Relaxed structures from a DFT study of the Σ21 (4-21)[11-2] symmetric tilt grain boundary in bcc Ta

They can include metastable forms and reference structures, such as a clean host or a free molecule. Learned potentials proposed many of the starting structures, and made any amorphous part.

One form of the boundary (Ta76), relaxed in r2SCAN:
76
Lattice="4.0476 -6.1828 0 4.0476 6.1828 0 0 0 27.8562" pbc="T T T"
Ta 5.937 -1.873 0.092
Ta 4.597 5.173 0.481
Ta 3.245 -0.134 0.837
Ta 5.947 0.769 1.221
Ta 4.602 -4.527 1.568
Ta 3.274 2.539 1.892
Ta 1.901 -2.751 2.315
Ta 4.591 -1.825 2.615
Ta 7.315 -0.995 2.992
Ta 1.902 -0.153 3.381
Ta 4.602 0.826 3.755
Ta 3.296 -4.549 4.064
Ta 1.946 2.466 4.236
Ta 4.471 3.458 4.987
Ta 3.115 -1.823 5.173
Ta 5.883 -1.013 5.393
Ta 0.736 -0.134 6.129
Ta 3.506 0.889 6.499
Ta 6.224 1.74 6.528
Ta 5.002 -3.57 6.602
Ta 3.587 -1.634 7.911
Ta 6.518 -0.748 7.894
Ta 4.959 3.7 8.066
Ta 2.366 2.785 8.836
Ta 3.599 -4.316 9.006
Ta 4.846 1.088 9.267
Ta 2.12 0.117 9.528
Ta 3.558 5.407 10.241
Ta 4.835 -1.597 10.437
Ta 2.176 -2.498 10.733
Ta 3.547 2.746 11.21
Ta 4.865 -4.28 11.514
Ta 6.203 1.051 11.884
Ta 3.514 0.116 12.199
Ta 0.836 -0.747 12.633
Ta 6.19 -1.628 12.971
Ta 3.493 -2.52 13.315
Ta 4.869 2.768 13.689
Ta 2.158 1.873 14.02
Ta 3.498 -5.173 14.409
Ta 4.851 0.134 14.765
Ta 2.149 -0.769 15.149
Ta 3.493 4.527 15.496
Ta 4.821 -2.539 15.82
Ta 6.194 2.751 16.243
Ta 3.504 1.825 16.543
Ta 0.78 0.995 16.92
Ta 6.193 0.153 17.309
Ta 3.493 -0.826 17.683
Ta 4.799 4.549 17.992
Ta 6.15 -2.466 18.165
Ta 3.624 -3.458 18.915
Ta 4.98 1.823 19.101
Ta 2.212 1.013 19.321
Ta 7.359 0.134 20.058
Ta 4.589 -0.889 20.428
Ta 1.871 -1.74 20.456
Ta 3.093 3.57 20.53
Ta 1.578 0.748 21.822
Ta 4.508 1.634 21.839
Ta 3.136 -3.7 21.994
Ta 5.729 -2.785 22.764
Ta 4.496 4.316 22.935
Ta 3.249 -1.088 23.196
Ta 5.975 -0.117 23.456
Ta 4.537 -5.407 24.169
Ta 3.26 1.597 24.365
Ta 5.92 2.498 24.661
Ta 4.548 -2.746 25.138
Ta 3.23 4.28 25.442
Ta 1.892 -1.051 25.812
Ta 4.581 -0.116 26.127
Ta 7.259 0.747 26.561
Ta 1.905 1.628 26.899
Ta 4.602 2.52 27.244
Ta 3.226 -2.768 27.617

One form of the boundary (Ta142), relaxed in r2SCAN:
142
Lattice="8.0951 0 0 0 12.3655 0 0 0 26.0307" pbc="T T T"
Ta 1.019 11.591 0.244
Ta 5.068 5.365 0.307
Ta 3.718 0.115 0.612
Ta 7.757 6.285 0.564
Ta 2.374 7.153 0.914
Ta 6.425 0.96 1.016
Ta 5.078 8.023 1.281
Ta 1.023 1.813 1.378
Ta 7.754 8.943 1.662
Ta 3.735 2.75 1.796
Ta 2.351 9.844 1.98
Ta 6.428 3.597 2.124
Ta 1.089 4.457 2.239
Ta 5.113 10.706 2.355
Ta 3.7 5.369 2.895
Ta 7.763 11.628 2.868
Ta 6.366 6.306 3.131
Ta 2.35 0.18 3.153
Ta 1.032 7.113 3.382
Ta 5.12 0.936 3.507
Ta 3.82 8.023 3.652
Ta 7.793 1.804 4.112
Ta 6.4 8.99 4.261
Ta 2.426 2.78 4.393
Ta 0.976 9.846 4.451
Ta 5.246 3.519 4.614
Ta 0.019 4.55 4.554
Ta 3.79 10.626 4.634
Ta 6.353 11.542 5.697
Ta 7.499 7.044 5.84
Ta 2.254 7.906 5.806
Ta 0.989 12.359 5.798
Ta 3.766 0.829 5.891
Ta 4.767 6.189 5.866
Ta 2.029 5.169 6.368
Ta 7.04 4.337 6.923
Ta 0.235 9.674 7.14
Ta 3.042 10.505 7.073
Ta 1.558 2.559 7.23
Ta 4.302 3.4 7.174
Ta 5.636 8.863 7.221
Ta 6.928 1.624 7.423
Ta 3.155 7.787 8.162
Ta 0.418 6.977 8.304
Ta 4.454 0.715 8.387
Ta 5.771 6.16 8.569
Ta 1.675 12.341 8.58
Ta 7.071 11.457 8.769
Ta 3.072 5.16 8.977
Ta 0.375 4.318 9.271
Ta 4.429 10.477 9.42
Ta 5.773 3.437 9.608
Ta 1.662 9.698 9.718
Ta 3.025 2.577 10
Ta 7.095 8.816 9.957
Ta 0.323 1.684 10.281
Ta 4.442 7.882 10.457
Ta 5.76 0.794 10.724
Ta 1.707 7 10.78
Ta 7.106 6.097 11.076
Ta 3.02 12.313 11.109
Ta 0.319 11.42 11.441
Ta 4.407 5.201 11.45
Ta 1.672 4.311 11.802
Ta 5.744 10.525 11.833
Ta 7.085 3.421 12.139
Ta 3.026 9.66 12.251
Ta 4.389 2.554 12.507
Ta 0.334 8.782 12.551
Ta 1.67 1.666 12.884
Ta 5.715 7.872 12.884
Ta 7.076 0.774 13.259
Ta 3.027 7.001 13.322
Ta 0.339 6.081 13.579
Ta 4.377 12.25 13.627
Ta 5.721 5.212 13.929
Ta 1.67 11.405 14.031
Ta 3.017 4.342 14.297
Ta 7.072 10.552 14.394
Ta 0.341 3.423 14.678
Ta 4.36 9.616 14.811
Ta 5.744 2.521 14.996
Ta 1.667 8.769 15.14
Ta 7.006 7.909 15.255
Ta 2.982 1.66 15.371
Ta 0.332 0.738 15.884
Ta 4.395 6.996 15.91
Ta 1.729 6.059 16.147
Ta 5.746 12.185 16.168
Ta 7.064 5.252 16.397
Ta 2.976 11.429 16.522
Ta 4.275 4.342 16.667
Ta 0.302 10.561 17.127
Ta 1.695 3.376 17.277
Ta 5.669 9.585 17.409
Ta 7.119 2.52 17.467
Ta 4.305 1.739 17.649
Ta 8.076 7.816 17.569
Ta 2.849 8.847 17.63
Ta 1.742 0.823 18.713
Ta 7.107 0.006 18.813
Ta 5.841 4.46 18.821
Ta 0.596 5.322 18.856
Ta 3.328 6.176 18.881
Ta 4.33 11.537 18.906
Ta 6.066 7.197 19.383
Ta 1.056 8.029 19.938
Ta 5.053 1.861 20.088
Ta 7.86 2.691 20.155
Ta 2.459 3.502 20.236
Ta 3.793 8.966 20.189
Ta 6.537 9.806 20.246
Ta 1.167 10.741 20.438
Ta 4.94 4.578 21.178
Ta 7.677 5.388 21.32
Ta 3.641 11.65 21.403
Ta 6.42 0.025 21.595
Ta 2.324 6.205 21.585
Ta 1.024 0.909 21.784
Ta 5.023 7.205 21.992
Ta 7.72 8.048 22.286
Ta 3.666 1.889 22.435
Ta 2.322 8.928 22.624
Ta 6.433 2.667 22.733
Ta 1 3.549 22.973
Ta 5.071 9.788 23.015
Ta 7.772 10.682 23.296
Ta 3.653 4.484 23.473
Ta 2.336 11.571 23.739
Ta 6.388 5.366 23.795
Ta 5.075 0.052 24.124
Ta 0.989 6.269 24.091
Ta 7.776 0.946 24.456
Ta 3.688 7.165 24.466
Ta 2.351 1.84 24.849
Ta 6.423 8.054 24.818
Ta 1.011 8.944 25.154
Ta 5.069 2.705 25.266
Ta 3.706 9.811 25.523
Ta 7.761 3.583 25.567
Ta 2.38 4.494 25.899
Ta 6.425 10.7 25.899

One form of the boundary (Ta140), relaxed in r2SCAN:
140
Lattice="12.1427 -6.1828 0 4.0476 6.1828 0 0 0 25.6711" pbc="T T T"
Ta 7.257 -0.194 0.071
Ta 1.927 0.658 0.31
Ta 9.95 0.73 0.479
Ta 4.663 1.544 0.636
Ta 12.639 1.637 0.848
Ta 11.308 -3.655 1.127
Ta 7.302 2.454 1.153
Ta 14.022 -2.794 1.37
Ta 5.932 -2.83 1.585
Ta 4.653 4.188 1.712
Ta 8.6 -1.934 1.936
Ta 3.284 -1.178 2.188
Ta 11.289 -0.967 2.282
Ta 14.006 -0.087 2.487
Ta 5.953 -0.225 2.642
Ta 0.586 0.668 2.732
Ta 8.635 0.641 2.931
Ta 3.316 1.492 2.926
Ta 11.238 1.591 3.525
Ta 9.85 -3.623 3.743
Ta 5.836 2.471 3.738
Ta 12.518 -2.74 3.892
Ta 3.143 4.241 4.003
Ta 8.576 3.207 4.122
Ta 7.52 -2.055 4.644
Ta 5.986 5.105 4.704
Ta 10.249 -0.841 5.132
Ta 11.666 -5.351 5.165
Ta 4.628 -0.061 5.191
Ta 13.01 -0.047 5.177
Ta 7.44 0.546 5.331
Ta 2.313 1.709 5.257
Ta 13.037 -2.522 6.547
Ta 3.804 4.488 6.469
Ta 10.289 -3.362 6.57
Ta 5.413 -2.278 6.612
Ta 11.702 1.964 6.705
Ta 6.572 2.929 6.654
Ta 9.068 1.169 7.434
Ta 3.856 1.922 7.403
Ta 0.939 0.972 7.606
Ta 14.285 0.225 7.817
Ta 11.525 -0.635 7.946
Ta 6.335 0.198 7.863
Ta 8.738 -1.539 8.079
Ta 3.573 -0.704 8.147
Ta 4.99 4.559 8.769
Ta 14.329 -2.452 8.978
Ta 6.288 -2.487 9.064
Ta 11.571 -3.308 9.181
Ta 7.636 2.849 9.289
Ta 8.87 -4.178 9.443
Ta 4.976 1.913 9.779
Ta 10.286 1.051 9.938
Ta 2.224 1.05 10.045
Ta 15.637 0.231 10.335
Ta 7.63 0.198 10.361
Ta 12.913 -0.639 10.605
Ta 4.932 -0.695 10.789
Ta 10.241 -1.549 10.938
Ta 6.292 4.596 11.161
Ta 7.609 -2.443 11.451
Ta 3.522 3.719 11.462
Ta 12.934 -3.317 11.717
Ta 8.967 2.841 11.831
Ta 10.218 -4.178 12.051
Ta 6.278 1.929 12.238
Ta 3.546 1.031 12.545
Ta 11.594 1.114 12.485
Ta 0.804 0.184 12.824
Ta 8.933 0.194 12.907
Ta 14.263 -0.658 13.145
Ta 6.24 -0.73 13.314
Ta 11.527 -1.544 13.472
Ta 3.551 -1.637 13.684
Ta 8.888 -2.454 13.988
Ta 4.883 3.655 13.962
Ta 2.168 2.794 14.206
Ta 10.259 2.83 14.42
Ta 11.537 -4.188 14.548
Ta 7.59 1.934 14.771
Ta 12.906 1.178 15.023
Ta 4.902 0.967 15.118
Ta 2.184 0.087 15.323
Ta 10.237 0.225 15.478
Ta 15.604 -0.668 15.567
Ta 12.874 -1.492 15.762
Ta 7.555 -0.641 15.767
Ta 4.953 -1.591 16.36
Ta 10.355 -2.471 16.573
Ta 6.34 3.623 16.578
Ta 3.672 2.74 16.727
Ta 13.047 -4.241 16.838
Ta 7.614 -3.207 16.957
Ta 10.205 -5.105 17.539
Ta 8.67 2.055 17.48
Ta 3.18 0.047 18.012
Ta 11.563 0.061 18.026
Ta 5.941 0.841 17.967
Ta 4.524 5.351 18
Ta 13.877 -1.709 18.092
Ta 8.751 -0.546 18.167
Ta 12.386 -4.488 19.305
Ta 10.777 2.278 19.448
Ta 3.153 2.522 19.383
Ta 5.901 3.362 19.405
Ta 9.619 -2.929 19.489
Ta 4.488 -1.964 19.54
Ta 12.334 -1.922 20.239
Ta 7.122 -1.169 20.27
Ta 15.252 -0.972 20.441
Ta 1.905 -0.225 20.652
Ta 9.855 -0.198 20.699
Ta 4.665 0.635 20.782
Ta 7.452 1.539 20.915
Ta 12.618 0.704 20.983
Ta 11.201 -4.559 21.604
Ta 1.862 2.452 21.813
Ta 9.902 2.487 21.9
Ta 4.62 3.308 22.016
Ta 8.555 -2.849 22.125
Ta 7.32 4.178 22.278
Ta 11.214 -1.913 22.615
Ta 5.905 -1.051 22.774
Ta 13.966 -1.05 22.88
Ta 0.553 -0.231 23.171
Ta 8.56 -0.198 23.196
Ta 3.277 0.639 23.441
Ta 11.258 0.695 23.625
Ta 5.949 1.549 23.773
Ta 9.898 -4.596 23.996
Ta 12.668 -3.719 24.297
Ta 8.581 2.443 24.287
Ta 3.257 3.317 24.553
Ta 7.223 -2.841 24.666
Ta 5.972 4.178 24.887
Ta 9.912 -1.929 25.074
Ta 4.596 -1.114 25.321
Ta 12.644 -1.031 25.381
Ta 15.386 -0.184 25.659

One form of the boundary (Ta70), relaxed in r2SCAN:
70
Lattice="4.0476 -6.1828 0 4.0476 6.1828 0 0 0 25.6984" pbc="T T T"
Ta 5.539 -0.76 0.365
Ta 0.141 0.119 0.722
Ta 2.876 1.009 1.053
Ta 5.543 1.879 1.465
Ta 4.189 -3.368 1.797
Ta 2.852 3.66 2.158
Ta 1.531 -1.678 2.479
Ta 4.211 -0.739 2.948
Ta 6.872 0.161 3.238
Ta 1.542 0.985 3.446
Ta 4.158 1.877 4.134
Ta 2.832 -3.338 4.412
Ta 5.627 -2.559 4.674
Ta 4.398 4.537 4.85
Ta 2.937 -0.72 5.611
Ta 4.488 -5.181 5.795
Ta 5.613 0.127 5.769
Ta 2.97 4.378 7.075
Ta 4.193 -2.678 7.153
Ta 5.518 2.651 7.179
Ta 2.739 1.631 7.563
Ta 3.835 -5.422 8.293
Ta 5.121 -0.058 8.507
Ta 2.429 -0.958 8.691
Ta 3.951 4.236 9.444
Ta 5.3 -2.784 9.623
Ta 2.559 -3.586 9.926
Ta 3.905 1.615 10.299
Ta 1.224 0.773 10.692
Ta 6.599 -0.056 11.064
Ta 3.913 -0.977 11.364
Ta 1.238 -1.869 11.786
Ta 2.563 3.421 12.121
Ta 3.91 -3.64 12.475
Ta 5.242 1.639 12.843
Ta 2.556 0.76 13.214
Ta 7.955 -0.119 13.572
Ta 5.219 -1.009 13.902
Ta 2.552 -1.879 14.314
Ta 3.906 3.368 14.646
Ta 5.243 -3.66 15.007
Ta 6.564 1.678 15.328
Ta 3.884 0.739 15.798
Ta 1.223 -0.161 16.087
Ta 6.553 -0.985 16.295
Ta 3.937 -1.877 16.983
Ta 5.263 3.338 17.261
Ta 2.468 2.559 17.524
Ta 3.697 -4.537 17.699
Ta 5.158 0.72 18.461
Ta 2.482 -0.127 18.619
Ta 3.607 5.181 18.644
Ta 5.125 -4.378 19.924
Ta 2.577 -2.651 20.028
Ta 3.902 2.678 20.002
Ta 5.356 -1.631 20.412
Ta 4.26 5.422 21.142
Ta 2.974 0.058 21.357
Ta 5.666 0.958 21.54
Ta 4.144 -4.236 22.293
Ta 2.795 2.784 22.472
Ta 5.537 3.586 22.775
Ta 4.19 -1.615 23.148
Ta 6.871 -0.773 23.541
Ta 1.496 0.056 23.913
Ta 4.183 0.977 24.213
Ta 6.857 1.869 24.635
Ta 5.532 -3.421 24.971
Ta 4.185 3.64 25.324
Ta 2.853 -1.639 25.692

One form of the boundary (Ta70), relaxed in r2SCAN:
70
Lattice="4.0476 -6.1828 0 4.0476 6.1828 0 0 0 25.7188" pbc="T T T"
Ta 0.706 0.69 0.278
Ta 3.358 1.556 0.756
Ta 6.089 2.464 1.059
Ta 4.74 -2.85 1.424
Ta 3.396 4.25 1.754
Ta 2.027 -1.076 2.231
Ta 4.727 -0.198 2.53
Ta 7.483 0.684 2.868
Ta 2.099 1.534 3.222
Ta 4.81 2.499 3.517
Ta 3.381 -2.818 3.952
Ta 6.094 -1.972 4.162
Ta 4.658 5.083 5.134
Ta 3.342 -0.332 5.311
Ta 6.057 0.622 5.27
Ta 4.726 -4.472 5.564
Ta 3.589 2.559 5.878
Ta 2.339 -3.232 6.764
Ta 5.492 -1.889 6.904
Ta 4.74 0.719 7.73
Ta 2.054 1.123 7.698
Ta 7.489 0.208 7.775
Ta 2.681 -1.345 8.625
Ta 3.804 3.541 8.593
Ta 4.722 -3.28 9.192
Ta 6.144 2.066 9.675
Ta 5.932 -0.771 10.174
Ta 3.391 1.093 10.172
Ta 0.643 0.149 10.299
Ta 3.391 -1.606 11.244
Ta 4.698 3.74 11.394
Ta 2.027 2.906 11.757
Ta 3.408 -4.255 12.13
Ta 4.766 1.073 12.526
Ta 1.991 0.226 12.849
Ta 7.389 -0.69 13.137
Ta 4.737 -1.556 13.615
Ta 2.006 -2.464 13.918
Ta 3.356 2.85 14.283
Ta 4.699 -4.25 14.614
Ta 6.068 1.076 15.09
Ta 3.368 0.198 15.39
Ta 0.612 -0.684 15.727
Ta 5.996 -1.534 16.081
Ta 3.285 -2.499 16.377
Ta 4.714 2.818 16.812
Ta 2.001 1.972 17.021
Ta 3.437 -5.083 17.994
Ta 2.038 -0.622 18.129
Ta 4.753 0.332 18.171
Ta 3.369 4.472 18.423
Ta 4.506 -2.559 18.738
Ta 5.756 3.232 19.623
Ta 2.604 1.889 19.763
Ta 6.041 -1.123 20.558
Ta 3.355 -0.719 20.589
Ta 0.606 -0.208 20.634
Ta 4.291 -3.541 21.453
Ta 5.414 1.345 21.485
Ta 3.373 3.28 22.052
Ta 1.951 -2.066 22.535
Ta 4.704 -1.093 23.032
Ta 2.163 0.771 23.033
Ta 7.452 -0.149 23.159
Ta 4.704 1.606 24.103
Ta 3.397 -3.74 24.254
Ta 6.068 -2.906 24.616
Ta 4.687 4.255 24.99
Ta 3.329 -1.073 25.385
Ta 6.104 -0.226 25.709

One form of the boundary (Ta138), relaxed in r2SCAN:
138
Lattice="8.0951 0 0 0 12.3655 0 0 0 25.3153" pbc="T T T"
Ta 4.373 11.02 0.039
Ta 3.009 5.712 0.305
Ta 7.076 11.9 0.385
Ta 1.698 0.408 0.679
Ta 5.722 6.566 0.735
Ta 4.41 1.315 1.009
Ta 0.312 7.452 1.114
Ta 7.06 2.214 1.439
Ta 3.011 8.354 1.449
Ta 1.676 3.099 1.742
Ta 5.738 9.225 1.852
Ta 4.405 3.942 2.098
Ta 0.343 10.097 2.162
Ta 3.06 10.982 2.51
Ta 7.045 4.864 2.584
Ta 1.638 5.745 2.887
Ta 5.76 11.924 2.866
Ta 0.364 0.437 3.191
Ta 4.375 6.575 3.165
Ta 3.11 1.307 3.487
Ta 7.04 7.486 3.76
Ta 5.753 2.271 4.019
Ta 1.667 8.362 4.011
Ta 0.316 3.141 4.278
Ta 4.452 9.178 4.375
Ta 3.111 3.895 4.53
Ta 7.192 10.167 4.63
Ta 1.736 10.966 5.013
Ta 5.726 4.942 5.28
Ta 4.404 11.974 5.376
Ta 0.345 5.754 5.45
Ta 3.229 6.493 5.551
Ta 7.184 0.419 5.673
Ta 1.83 1.234 5.805
Ta 4.311 2.26 6.735
Ta 7 3.088 6.835
Ta 0.077 8.344 6.794
Ta 2.9 9.203 6.812
Ta 1.732 3.923 6.904
Ta 5.679 10.131 6.871
Ta 5.294 7.412 7.345
Ta 0.625 10.941 7.669
Ta 2.351 6.594 8.044
Ta 6.182 0.396 8.135
Ta 3.416 11.953 8.097
Ta 0.919 1.304 8.166
Ta 7.717 5.714 8.204
Ta 4.969 4.862 8.347
Ta 3.815 9.257 9.332
Ta 6.616 10.083 9.291
Ta 2.414 3.987 9.356
Ta 7.716 3.179 9.552
Ta 1.062 8.48 9.609
Ta 5.041 2.305 9.716
Ta 6.462 7.453 10.022
Ta 2.465 1.354 10.332
Ta 3.771 6.666 10.428
Ta 7.769 0.419 10.56
Ta 5.013 11.99 10.791
Ta 1.027 5.873 10.864
Ta 2.345 11.06 11.091
Ta 6.43 4.931 11.167
Ta 3.768 4.044 11.624
Ta 7.798 10.151 11.647
Ta 5.07 9.295 11.829
Ta 1.016 3.177 12.023
Ta 2.394 8.435 12.209
Ta 6.4 2.26 12.303
Ta 7.791 7.511 12.632
Ta 3.722 1.346 12.697
Ta 1.019 0.465 13.043
Ta 5.086 6.653 12.963
Ta 6.397 11.958 13.337
Ta 2.373 5.799 13.393
Ta 3.685 11.05 13.667
Ta 7.783 4.913 13.772
Ta 5.084 4.012 14.107
Ta 1.035 10.152 14.096
Ta 6.419 9.266 14.399
Ta 2.357 3.141 14.51
Ta 7.752 2.269 14.82
Ta 3.691 8.424 14.755
Ta 5.035 1.384 15.168
Ta 1.05 7.501 15.242
Ta 2.335 0.442 15.524
Ta 6.457 6.62 15.545
Ta 3.72 5.791 15.823
Ta 7.731 11.928 15.848
Ta 4.985 11.059 16.145
Ta 1.055 4.88 16.417
Ta 6.428 4.003 16.669
Ta 2.342 10.094 16.677
Ta 7.779 9.224 16.935
Ta 3.644 3.188 17.033
Ta 4.984 8.47 17.188
Ta 0.903 2.199 17.288
Ta 6.359 1.399 17.67
Ta 2.369 7.424 17.938
Ta 3.691 0.392 18.034
Ta 7.75 6.611 18.108
Ta 4.866 5.872 18.209
Ta 0.911 11.946 18.331
Ta 6.265 11.131 18.463
Ta 3.784 10.106 19.393
Ta 2.416 2.234 19.529
Ta 5.195 3.163 19.47
Ta 8.018 4.021 19.452
Ta 1.095 9.278 19.493
Ta 6.363 8.442 19.562
Ta 2.801 4.953 20.003
Ta 7.471 1.425 20.327
Ta 5.745 5.772 20.701
Ta 4.68 0.413 20.755
Ta 7.176 11.061 20.823
Ta 1.913 11.97 20.793
Ta 0.378 6.651 20.862
Ta 3.126 7.504 21.005
Ta 1.479 2.282 21.948
Ta 4.28 3.108 21.99
Ta 5.681 8.379 22.014
Ta 0.38 9.187 22.209
Ta 7.033 3.886 22.266
Ta 3.054 10.06 22.374
Ta 1.633 4.913 22.68
Ta 5.631 11.011 22.99
Ta 4.324 5.7 23.086
Ta 0.326 11.947 23.218
Ta 3.082 0.375 23.449
Ta 7.068 6.492 23.522
Ta 5.75 1.305 23.749
Ta 1.666 7.435 23.825
Ta 0.297 2.214 24.304
Ta 4.327 8.321 24.282
Ta 3.025 3.071 24.487
Ta 7.08 9.189 24.681
Ta 5.701 3.931 24.867
Ta 1.695 10.106 24.961
Ta 0.304 4.855 25.289

The cleaved cell (Ta76, net moment 1.1 μB), relaxed in r2SCAN:
76
Lattice="4.0476 -6.1828 0 4.0476 6.1828 0 0 0 40.8563" pbc="T T F"
Ta 6.341 -0.776 7.118
Ta 3.69 -1.642 7.306
Ta 4.95 3.79 7.686
Ta 2.219 2.852 7.879
Ta 3.568 -4.263 8.254
Ta 4.897 1.018 8.584
Ta 2.213 0.135 8.894
Ta 3.562 5.433 9.392
Ta 4.91 -1.637 9.689
Ta 2.23 -2.531 10.03
Ta 3.581 2.741 10.364
Ta 4.928 -4.297 10.734
Ta 6.26 1.021 11.132
Ta 3.554 0.119 11.473
Ta 0.856 -0.77 11.87
Ta 6.242 -1.654 12.213
Ta 3.532 -2.543 12.556
Ta 4.891 2.753 12.921
Ta 2.2 1.86 13.255
Ta 3.54 -5.194 13.649
Ta 4.886 0.121 14.009
Ta 2.187 -0.781 14.387
Ta 3.535 4.515 14.733
Ta 4.856 -2.562 15.059
Ta 6.232 2.735 15.482
Ta 3.551 1.808 15.78
Ta 0.816 0.977 16.161
Ta 6.23 0.14 16.551
Ta 3.532 -0.845 16.925
Ta 4.831 4.541 17.231
Ta 6.185 -2.488 17.387
Ta 3.677 -3.479 18.185
Ta 5.026 1.815 18.346
Ta 2.257 0.984 18.553
Ta 7.386 0.121 19.307
Ta 1.891 -1.742 19.699
Ta 4.615 -0.897 19.674
Ta 3.113 3.55 19.755
Ta 1.599 0.788 21.044
Ta 4.521 1.637 21.078
Ta 3.142 -3.687 21.251
Ta 5.732 -2.757 21.983
Ta 4.504 4.327 22.162
Ta 3.239 -1.066 22.441
Ta 5.951 -0.107 22.724
Ta 4.532 -5.402 23.386
Ta 3.246 1.613 23.603
Ta 5.911 2.511 23.901
Ta 4.542 -2.735 24.361
Ta 3.22 4.292 24.672
Ta 1.885 -1.036 25.051
Ta 4.576 -0.106 25.375
Ta 7.261 0.757 25.79
Ta 1.898 1.65 26.137
Ta 4.586 2.536 26.47
Ta 3.221 -2.757 26.846
Ta 5.936 -1.867 27.202
Ta 4.585 5.181 27.578
Ta 3.228 -0.114 27.936
Ta 5.922 0.779 28.316
Ta 4.58 -4.523 28.641
Ta 3.237 2.542 28.987
Ta 1.888 -2.74 29.379
Ta 4.604 -1.841 29.714
Ta 7.317 -0.981 30.119
Ta 1.917 -0.117 30.492
Ta 4.615 0.79 30.827
Ta 3.247 -4.5 31.166
Ta 1.897 2.57 31.468
Ta 4.6 3.459 31.956
Ta 3.232 -1.848 32.267
Ta 5.947 -0.941 32.602
Ta 0.559 -0.011 32.972
Ta 3.293 0.916 33.171
Ta 6.067 1.681 33.553
Ta 4.667 -3.642 33.738
